Relaxed surfaces of CsNi4Ge4Sc16Te16 (P-6m2)

Miller indices refer to the conventional cell with roughly a = 8.1 Å, c = 19.8 Å. A slab's termination, or an adsorbate's site, needn't be the most stable one. Unless it was free, the lattice is the bulk crystal's, which may come from another functional.

A (0001) slab (2 Cs, 8 Ge, 8 Ni, 32 Sc and 32 Te atoms), relaxed in r2SCAN+rVV10 with the first 64 atoms held:
82
Lattice="8.1478 0 0 0 14.1123 0 0 0 36.166" pbc="T T F"
Sc 2.047 1.182 12.703
Sc 6.101 1.182 12.703
Sc 0 4.704 12.736
Sc 4.074 4.693 12.703
Sc 2.027 8.238 12.703
Sc 6.121 8.238 12.703
Sc 0 11.749 12.703
Sc 4.074 11.76 12.736
Te 0 0 14.587
Te 4.074 0.003 14.597
Te 2.04 3.526 14.597
Te 6.108 3.526 14.597
Te 0 7.06 14.597
Te 4.074 7.056 14.587
Te 2.034 10.583 14.597
Te 6.114 10.583 14.597
Sc 2.034 1.175 16.496
Sc 6.113 1.175 16.496
Sc 0 4.704 16.499
Sc 4.074 4.707 16.496
Sc 2.039 8.231 16.496
Sc 6.108 8.231 16.496
Sc 0 11.763 16.496
Sc 4.074 11.76 16.499
Ni 0 0 18.083
Ni 4.074 0 18.083
Ge 0 2.352 18.083
Ge 4.074 2.352 18.083
Ni 2.037 3.528 18.083
Ni 6.111 3.528 18.083
Ge 2.037 5.88 18.083
Ge 6.111 5.88 18.083
Ni 0 7.056 18.083
Ni 4.074 7.056 18.083
Ge 0 9.408 18.083
Ge 4.074 9.408 18.083
Ni 2.037 10.584 18.083
Ni 6.111 10.584 18.083
Ge 2.037 12.936 18.083
Ge 6.111 12.936 18.083
Sc 2.034 1.175 19.67
Sc 6.113 1.175 19.67
Sc 0 4.704 19.668
Sc 4.074 4.707 19.67
Sc 2.039 8.231 19.67
Sc 6.108 8.231 19.67
Sc 0 11.763 19.67
Sc 4.074 11.76 19.668
Te 0 0 21.579
Te 4.074 0.003 21.569
Te 2.04 3.526 21.569
Te 6.108 3.526 21.569
Te 0 7.06 21.569
Te 4.074 7.056 21.579
Te 2.034 10.583 21.569
Te 6.114 10.583 21.569
Sc 0 4.704 23.43
Sc 4.074 11.76 23.43
Sc 2.047 1.182 23.463
Sc 6.101 1.182 23.463
Sc 4.074 4.693 23.463
Sc 2.027 8.238 23.463
Sc 6.121 8.238 23.463
Sc 0 11.749 23.463
Cs 0 0.009 8.385
Te 4.074 2.342 11.107
Te 0 2.378 11.136
Te 0 9.419 11.118
Te 2.062 12.925 11.131
Te 6.086 12.925 11.131
Te 2.031 5.874 11.152
Te 6.117 5.874 11.152
Te 4.074 9.421 11.151
Te 0 2.365 25.015
Te 4.074 2.363 25.048
Te 2.012 5.868 25.035
Te 6.136 5.868 25.035
Te 4.074 9.434 25.03
Te 2.043 12.931 25.014
Te 6.105 12.931 25.014
Te 0 9.398 25.059
Cs 4.074 7.066 27.781

A (10-10) slab (2 Cs, 8 Ge, 8 Ni, 32 Sc and 32 Te atoms), relaxed in r2SCAN+rVV10 with the first 35 atoms held:
82
Lattice="8.1478 0 0 0 19.786 0 0 0 30.4923" pbc="T T F"
Ge 0 0 12.894
Ge 4.074 0 12.894
Te 4.074 6.94 12.871
Te 0 6.972 12.894
Te 0 12.814 12.894
Te 4.074 12.846 12.871
Sc 2.039 1.587 14.072
Sc 6.108 1.587 14.072
Sc 2.027 5.38 14.064
Sc 6.121 5.38 14.064
Sc 2.027 14.406 14.064
Sc 6.121 14.406 14.064
Sc 2.039 18.199 14.072
Sc 6.108 18.199 14.072
Ni 0 0 15.246
Ni 4.074 0 15.246
Te 0 3.486 15.243
Te 4.074 3.496 15.246
Cs 4.074 9.893 15.246
Te 0 16.3 15.243
Te 4.074 16.29 15.246
Ge 2.037 0 16.422
Ge 6.111 0 16.422
Te 2.017 6.94 16.434
Te 6.131 6.94 16.434
Te 2.017 12.846 16.434
Te 6.131 12.846 16.434
Sc 0 1.585 17.598
Sc 4.074 1.587 17.595
Sc 0 5.347 17.598
Sc 4.074 5.38 17.61
Sc 0 14.439 17.598
Sc 4.074 14.406 17.61
Sc 0 18.202 17.598
Sc 4.074 18.199 17.595
Ni 0 0 8.555
Ni 4.074 0 8.557
Te 2.021 6.509 8.922
Te 6.126 6.509 8.922
Te 2.021 13.277 8.922
Te 6.126 13.277 8.922
Ge 2.037 0 9.4
Ge 6.111 0 9.4
Cs 0 9.893 9.603
Sc 0 5.51 10.489
Sc 4.074 5.539 10.452
Sc 4.074 14.247 10.452
Sc 0 14.276 10.489
Sc 0 1.554 10.623
Sc 4.074 1.554 10.622
Sc 0 18.232 10.623
Sc 4.074 18.232 10.622
Te 2.041 3.522 11.61
Te 6.107 3.522 11.61
Te 2.041 16.264 11.61
Te 6.107 16.264 11.61
Ni 2.037 0 11.739
Ni 6.111 0 11.739
Te 2.041 3.475 18.659
Te 6.107 3.475 18.659
Te 2.041 16.311 18.659
Te 6.107 16.311 18.659
Ni 2.036 0 18.758
Ni 6.112 0 18.758
Ge 0 0 20.022
Ge 4.074 0 20.02
Te 0 6.785 20.113
Te 4.074 6.796 20.126
Te 0 13.001 20.113
Te 4.074 12.99 20.126
Sc 2.038 1.687 20.935
Sc 6.11 1.687 20.935
Sc 2.038 18.099 20.935
Sc 6.11 18.099 20.935
Sc 2.034 5.048 21.029
Sc 6.113 5.048 21.029
Sc 2.034 14.738 21.029
Sc 6.113 14.738 21.029
Te 0 3.326 22.323
Te 4.074 3.329 22.323
Te 0 16.46 22.323
Te 4.074 16.457 22.323

A (10-11) slab (2 Cs, 8 Ge, 8 Ni, 32 Sc and 32 Te atoms), relaxed in r2SCAN+rVV10 with the first 33 atoms held:
82
Lattice="8.1478 0 0 4.0739 21.0066 0 0 0 29.7482" pbc="T T F"
Ni 4.074 16.266 12.758
Ni 8.148 16.266 12.759
Te 4.074 2.617 12.885
Te 8.148 2.594 12.852
Sc 4.074 10.405 13.177
Sc 8.148 10.44 13.178
Sc 2.047 0.724 13.452
Sc 6.101 0.724 13.452
Ge 6.111 15.871 13.866
Ge 10.185 15.871 13.866
Te 4.074 19.559 13.933
Te 8.148 19.551 13.926
Sc 4.074 13.983 14.438
Sc 8.148 13.984 14.442
Te 4.074 8.119 14.847
Te 8.148 8.157 14.836
Te 6.108 11.797 14.912
Te 10.188 11.797 14.912
Sc 4.074 16.972 15.504
Sc 8.148 16.969 15.506
Cs 8.148 4.578 16.081
Ni 6.111 15.081 16.081
Ni 10.185 15.081 16.081
Te 2.057 1.397 16.208
Te 6.091 1.397 16.208
Sc 2.047 9.226 16.484
Sc 6.101 9.226 16.484
Sc 4.074 20.539 16.791
Sc 8.148 20.512 16.77
Ge 4.074 14.686 17.189
Ge 8.148 14.686 17.189
Te 6.108 18.364 17.254
Te 10.188 18.364 17.254
Te 8.148 11.588 7.943
Te 4.074 10.676 8.03
Te 2.046 3.501 8.898
Te 6.102 3.501 8.898
Cs 4.074 6.869 9.185
Sc 4.074 19.109 9.27
Sc 8.148 19.111 9.27
Sc 6.095 11.378 9.749
Sc 10.201 11.378 9.749
Ni 6.11 17.552 9.74
Ni 10.185 17.552 9.74
Sc 4.074 2.102 10.131
Sc 8.148 2.123 10.099
Ge 4.074 16.739 10.455
Ge 8.148 16.743 10.455
Te 6.108 20.855 10.504
Te 10.188 20.855 10.504
Sc 6.119 15.058 11.246
Sc 10.176 15.058 11.246
Te 4.074 12.892 11.45
Te 2.015 9.232 11.575
Te 6.133 9.232 11.575
Te 8.148 12.91 11.559
Sc 6.107 18.127 12.117
Sc 10.188 18.127 12.117
Sc 6.11 12.859 17.763
Sc 10.186 12.859 17.763
Te 4.074 10.696 18.113
Te 8.148 10.698 18.103
Te 2.04 7.104 18.481
Te 6.108 7.104 18.481
Sc 6.11 15.842 18.809
Sc 10.185 15.842 18.809
Ni 4.074 14.33 19.544
Ni 8.148 14.333 19.546
Te 8.148 20.995 19.643
Te 4.074 21.002 19.658
Sc 4.074 8.497 19.927
Sc 8.148 8.499 19.921
Sc 6.113 19.037 19.998
Sc 10.183 19.037 19.998
Ge 6.111 13.52 20.418
Ge 10.185 13.52 20.418
Te 4.074 16.996 20.658
Te 8.148 16.993 20.658
Sc 4.074 11.828 20.785
Sc 8.148 11.828 20.779
Te 2.037 9.742 21.609
Te 6.111 9.742 21.609

A (11-20) slab (3 Cs, 12 Ge, 12 Ni, 48 Sc and 48 Te atoms), relaxed in r2SCAN+rVV10 with the first 41 atoms held:
123
Lattice="14.1123 0 0 0 19.786 0 0 0 26.5848" pbc="T T F"
Ni 3.528 0 12.284
Ge 5.88 0 12.284
Ni 10.584 0 12.284
Ge 12.936 0 12.284
Sc 1.175 1.587 12.286
Sc 8.231 1.587 12.281
Te 3.526 3.486 12.281
Te 10.583 3.486 12.287
Sc 1.182 5.38 12.274
Sc 8.238 5.38 12.294
Te 5.869 6.94 12.304
Te 12.925 6.94 12.264
Te 5.869 12.846 12.304
Te 12.925 12.846 12.264
Sc 1.182 14.406 12.274
Sc 8.238 14.406 12.294
Te 3.526 16.3 12.281
Te 10.583 16.3 12.287
Sc 1.175 18.199 12.286
Sc 8.231 18.199 12.281
Ni 0 0 14.321
Ge 2.352 0 14.321
Ni 7.056 0 14.321
Ge 9.408 0 14.321
Sc 4.704 1.585 14.321
Sc 11.763 1.587 14.321
Te 0 3.496 14.321
Te 7.06 3.486 14.321
Sc 4.704 5.347 14.321
Sc 11.749 5.38 14.321
Te 2.375 6.94 14.321
Te 9.408 6.972 14.321
Cs 0 9.893 14.321
Te 2.375 12.846 14.321
Te 9.408 12.814 14.321
Sc 4.704 14.439 14.321
Sc 11.749 14.406 14.321
Te 0 16.29 14.321
Te 7.06 16.3 14.321
Sc 4.704 18.202 14.321
Sc 11.763 18.199 14.321
Te 13.045 6.503 7.786
Te 5.982 6.554 7.823
Te 5.982 13.232 7.823
Te 13.045 13.283 7.786
Te 3.375 3.449 8.041
Te 10.42 3.454 8.038
Te 3.375 16.337 8.041
Te 10.42 16.332 8.038
Ge 6.025 0 8.164
Ge 13.081 0 8.165
Ni 3.672 0 8.407
Ni 10.73 0 8.408
Sc 1.187 1.575 8.518
Sc 8.24 1.575 8.522
Sc 8.312 5.345 8.532
Sc 1.263 5.353 8.518
Sc 1.263 14.433 8.518
Sc 8.312 14.441 8.532
Sc 1.187 18.211 8.518
Sc 8.24 18.211 8.522
Cs 6.599 9.893 9.822
Sc 11.806 5.421 10.03
Sc 11.806 14.365 10.03
Sc 4.686 1.603 10.146
Sc 11.743 1.604 10.148
Sc 4.725 5.412 10.079
Sc 4.725 14.374 10.079
Sc 4.686 18.183 10.146
Sc 11.743 18.182 10.148
Ni 0.023 0 10.319
Ge 2.366 0 10.333
Ni 7.078 0 10.318
Ge 9.424 0 10.332
Te 7.008 3.528 10.29
Te 14.068 3.524 10.282
Te 2.423 7.087 10.282
Te 9.483 7.082 10.283
Te 2.423 12.699 10.282
Te 9.483 12.704 10.283
Te 7.008 16.258 10.29
Te 14.068 16.262 10.282
Ni 3.549 0 16.287
Ge 5.892 0 16.273
Ni 10.604 0 16.288
Ge 12.949 0 16.271
Te 3.481 3.515 16.322
Te 10.532 3.518 16.319
Te 5.948 7.073 16.323
Te 5.948 12.713 16.323
Te 3.481 16.271 16.322
Te 10.532 16.268 16.319
Te 12.971 7.039 16.39
Te 12.971 12.747 16.39
Sc 1.152 1.603 16.456
Sc 8.211 1.599 16.46
Sc 8.248 5.388 16.527
Sc 8.248 14.398 16.527
Sc 1.152 18.183 16.456
Sc 8.211 18.187 16.46
Sc 1.224 5.412 16.555
Sc 1.224 14.374 16.555
Cs 8.935 9.893 16.931
Sc 4.709 1.57 18.091
Sc 11.767 1.567 18.088
Sc 4.784 5.339 18.087
Sc 11.811 5.297 18.124
Sc 4.784 14.447 18.087
Sc 11.811 14.489 18.124
Sc 4.709 18.216 18.091
Sc 11.767 18.219 18.088
Ni 0.137 0 18.199
Ni 7.193 0 18.202
Ge 2.49 0 18.439
Ge 9.547 0 18.443
Te 6.896 3.44 18.567
Te 13.949 3.44 18.58
Te 6.896 16.346 18.567
Te 13.949 16.346 18.58
Te 2.456 6.507 18.802
Te 9.479 6.511 18.814
Te 2.456 13.279 18.802
Te 9.479 13.275 18.814

A (10-11) slab (2 Cs, 8 Ge, 8 Ni, 32 Sc and 32 Te atoms), relaxed in r2SCAN+rVV10 with the first 46 atoms held:
82
Lattice="8.1478 0 0 4.0739 21.0066 0 0 0 32.0594" pbc="T T F"
Cs 4.074 6.948 12.726
Ni 6.111 17.451 12.726
Ni 10.185 17.451 12.726
Te 2.017 3.768 12.852
Te 6.131 3.768 12.852
Sc 6.121 11.596 13.129
Sc 10.175 11.596 13.129
Sc 4.074 1.903 13.436
Sc 8.148 1.876 13.414
Ge 4.074 17.056 13.833
Ge 8.148 17.056 13.833
Te 6.114 20.734 13.898
Te 10.182 20.734 13.898
Sc 6.108 15.166 14.409
Sc 10.187 15.166 14.409
Te 2.017 9.331 14.836
Te 6.131 9.331 14.836
Te 4.074 12.973 14.874
Te 8.148 12.984 14.874
Sc 6.108 18.155 15.475
Sc 10.187 18.155 15.475
Ni 4.074 16.266 16.049
Ni 8.148 16.266 16.049
Te 8.148 2.594 16.143
Te 4.074 2.617 16.175
Sc 4.074 10.405 16.468
Sc 8.148 10.44 16.468
Sc 2.047 0.724 16.743
Sc 6.101 0.724 16.743
Ge 6.111 15.871 17.157
Ge 10.185 15.871 17.157
Te 4.074 19.559 17.223
Te 8.148 19.551 17.217
Sc 4.074 13.983 17.728
Sc 8.148 13.984 17.732
Te 4.074 8.119 18.137
Te 8.148 8.157 18.127
Te 6.108 11.797 18.202
Te 10.188 11.797 18.202
Sc 4.074 16.972 18.794
Sc 8.148 16.969 18.796
Cs 8.148 4.578 19.372
Ni 6.111 15.081 19.372
Ni 10.185 15.081 19.372
Te 2.057 1.397 19.498
Te 6.091 1.397 19.498
Te 6.117 12.706 7.89
Te 10.178 12.706 7.89
Sc 4.074 12.729 9.684
Sc 8.148 12.691 9.707
Ni 4.074 18.535 9.741
Ni 8.148 18.536 9.741
Ge 6.111 18.24 10.529
Ge 10.185 18.24 10.529
Sc 4.074 16.348 11.158
Sc 8.148 16.347 11.156
Te 4.074 10.528 11.467
Te 8.148 10.48 11.493
Te 6.113 14.189 11.504
Te 10.183 14.189 11.504
Sc 4.074 19.255 12.215
Sc 8.148 19.256 12.214
Sc 2.053 9.447 19.711
Sc 6.095 9.447 19.711
Sc 8.148 20.544 20.135
Sc 4.074 20.564 20.123
Te 6.109 18.393 20.442
Te 10.187 18.393 20.442
Ge 4.074 14.601 20.552
Ge 8.148 14.601 20.553
Sc 6.113 12.692 20.891
Sc 10.182 12.692 20.891
Te 4.074 10.598 21.54
Te 8.148 10.587 21.53
Sc 6.11 15.915 21.964
Sc 10.185 15.915 21.964
Te 0 -0.001 22.972
Te 8.148 21.002 22.978
Sc 6.111 19.041 23.206
Sc 10.184 19.041 23.206
Te 4.074 16.99 23.833
Te 8.148 16.988 23.832

A (10-10) slab (2 Cs, 8 Ge, 8 Ni, 32 Sc and 32 Te atoms), relaxed in r2SCAN+rVV10 with the first 28 atoms held:
82
Lattice="8.1478 0 0 0 19.786 0 0 0 29.3412" pbc="T T F"
Sc 0 1.585 12.917
Sc 4.074 1.587 12.914
Sc 0 5.347 12.917
Sc 4.074 5.38 12.929
Sc 0 14.439 12.917
Sc 4.074 14.406 12.929
Sc 0 18.202 12.917
Sc 4.074 18.199 12.914
Ni 2.037 0 14.093
Ni 6.111 0 14.093
Te 2.04 3.486 14.095
Te 6.108 3.486 14.095
Te 2.04 16.3 14.095
Te 6.108 16.3 14.095
Te 0 6.94 15.246
Te 0 12.846 15.246
Ge 0 0 15.269
Ge 4.074 0 15.269
Te 4.074 6.972 15.269
Te 4.074 12.814 15.269
Sc 2.034 1.587 16.447
Sc 6.113 1.587 16.447
Sc 2.047 5.38 16.44
Sc 6.101 5.38 16.44
Sc 2.047 14.406 16.44
Sc 6.101 14.406 16.44
Sc 2.034 18.199 16.447
Sc 6.113 18.199 16.447
Te 4.074 6.404 7.786
Te 4.074 13.382 7.786
Te 0 6.64 7.913
Te 0 13.146 7.913
Ge 0 0 8.337
Ge 4.074 0 8.328
Sc 2.044 1.55 9.446
Sc 6.104 1.55 9.446
Sc 2.016 5.575 9.402
Sc 6.132 5.575 9.402
Sc 2.016 14.211 9.402
Sc 6.132 14.211 9.402
Sc 2.044 18.236 9.446
Sc 6.104 18.236 9.446
Cs 4.074 9.893 9.548
Te 0 3.526 10.486
Te 4.074 3.523 10.511
Te 0 16.26 10.486
Te 4.074 16.263 10.511
Ni 0 0 10.686
Ni 4.074 0 10.682
Ge 2.037 0 11.801
Ge 6.111 0 11.801
Te 2.031 7.017 11.822
Te 6.116 7.017 11.822
Te 2.031 12.769 11.822
Te 6.116 12.769 11.822
Te 0 3.517 17.514
Te 0 16.269 17.514
Ni 0 0 17.596
Ni 4.074 0 17.618
Te 4.074 3.466 17.557
Te 4.074 16.32 17.557
Cs 0 9.893 17.682
Ge 2.053 0 18.801
Ge 6.095 0 18.801
Te 2.042 6.781 19.024
Te 6.106 6.781 19.024
Te 2.042 13.005 19.024
Te 6.106 13.005 19.024
Sc 0 1.66 19.831
Sc 0 18.126 19.831
Sc 4.074 1.617 19.885
Sc 0 5.022 19.932
Sc 4.074 5.013 19.935
Sc 0 14.764 19.932
Sc 4.074 14.773 19.935
Sc 4.074 18.169 19.885
Ni 1.324 0 21.02
Ni 6.823 0 21.02
Te 2.049 3.324 21.249
Te 6.099 3.324 21.249
Te 2.049 16.462 21.249
Te 6.099 16.462 21.249

A (20-21) slab (3 Cs, 12 Ge, 12 Ni, 48 Sc and 48 Te atoms), relaxed in r2SCAN+rVV10 with the first 53 atoms held:
123
Lattice="8.1478 0 0 4.0739 40.1962 0 0 0 27.497" pbc="T T F"
Te 2.017 11.199 11.697
Te 6.131 11.199 11.697
Ni 4.074 18.24 11.747
Ni 8.148 18.24 11.747
Te 4.074 31.304 11.663
Te 8.148 31.268 11.68
Ni 6.111 38.338 11.746
Ni 10.185 38.338 11.746
Te 2.04 1.574 12.36
Te 6.108 1.574 12.36
Te 4.074 21.682 12.36
Te 8.148 21.673 12.355
Ge 2.037 18.034 12.904
Ge 6.111 18.034 12.904
Ge 4.074 38.132 12.904
Ge 8.148 38.132 12.904
Sc 4.074 12.529 13.129
Sc 8.148 12.564 13.124
Sc 6.121 32.63 13.112
Sc 10.175 32.63 13.112
Cs 4.074 27.979 13.483
Sc 4.074 16.266 13.781
Sc 8.148 16.267 13.784
Sc 6.108 36.363 13.785
Sc 10.187 36.363 13.785
Te 4.074 4.8 14.128
Te 8.148 4.772 14.1
Te 6.131 24.864 14.134
Te 10.165 24.864 14.134
Sc 4.074 19.39 14.338
Sc 8.148 19.387 14.34
Sc 6.108 39.487 14.342
Sc 10.187 39.487 14.342
Te 2.04 14.188 14.61
Te 6.108 14.188 14.61
Te 4.074 34.277 14.606
Te 8.148 34.287 14.605
Sc 2.047 3.026 15.001
Sc 6.101 3.026 15.001
Sc 4.074 23.121 15.018
Sc 8.148 23.091 15.001
Te 8.148 10.586 15.137
Te 4.074 10.55 15.154
Ni 2.037 17.621 15.22
Ni 6.111 17.621 15.22
Te 6.131 30.678 15.171
Te 10.165 30.678 15.171
Ni 4.074 37.719 15.22
Ni 8.148 37.719 15.22
Te 4.074 0.955 15.829
Te 8.148 0.965 15.834
Te 6.108 21.053 15.834
Te 10.188 21.053 15.834
Te 8.148 13.244 7.754
Te 6.116 33.002 7.769
Te 10.18 33.002 7.769
Te 4.074 12.012 8.03
Ge 8.148 18.66 9.444
Ge 6.11 38.763 9.449
Ge 10.185 38.763 9.449
Ge 4.074 18.661 9.455
Sc 2.062 13.063 9.576
Sc 6.086 13.063 9.576
Sc 4.074 33.207 9.558
Sc 8.148 33.183 9.58
Cs 4.074 8.353 9.758
Te 8.148 24.418 9.781
Te 2.045 4.911 10.113
Te 6.103 4.911 10.113
Sc 2.014 16.933 10.296
Sc 6.134 16.933 10.296
Sc 4.074 37.025 10.292
Sc 8.148 37.023 10.29
Te 4.074 25.312 10.395
Sc 6.125 19.966 10.857
Sc 10.17 19.966 10.857
Sc 4.074 40.048 10.872
Sc 8.148 40.048 10.868
Te 4.074 14.8 11.015
Te 6.112 34.929 11.121
Te 10.184 34.929 11.121
Te 8.148 14.818 11.161
Sc 4.074 3.724 11.538
Sc 8.148 3.728 11.499
Sc 6.089 23.828 11.503
Sc 10.207 23.828 11.503
Ge 4.074 17.247 16.332
Ge 8.148 17.251 16.335
Ge 6.111 37.361 16.339
Ge 10.185 37.361 16.339
Sc 2.05 12.123 16.483
Sc 6.097 12.123 16.483
Sc 4.074 32.211 16.492
Sc 8.148 32.228 16.506
Cs 8.148 7.08 16.922
Sc 2.038 15.573 17.272
Sc 6.11 15.573 17.272
Sc 4.074 35.673 17.259
Sc 8.148 35.677 17.265
Sc 2.037 18.774 17.638
Sc 6.11 18.774 17.638
Sc 4.074 38.886 17.632
Sc 8.148 38.885 17.634
Te 2.041 3.835 17.884
Te 6.107 3.835 17.884
Te 4.074 23.882 17.876
Te 8.148 23.876 17.877
Te 4.074 13.502 18.14
Te 8.148 13.497 18.123
Te 6.108 33.622 18.131
Te 10.187 33.622 18.131
Sc 4.074 1.931 18.474
Sc 8.148 1.935 18.477
Sc 6.113 22.024 18.488
Sc 10.182 22.024 18.488
Ni 4.074 17.537 18.595
Ni 8.148 17.535 18.598
Ni 6.112 37.664 18.602
Ni 10.183 37.664 18.602
Te 4.074 20.012 19.468
Te 8.148 20.011 19.466
Te 6.111 40.151 19.459
Te 10.184 40.151 19.459
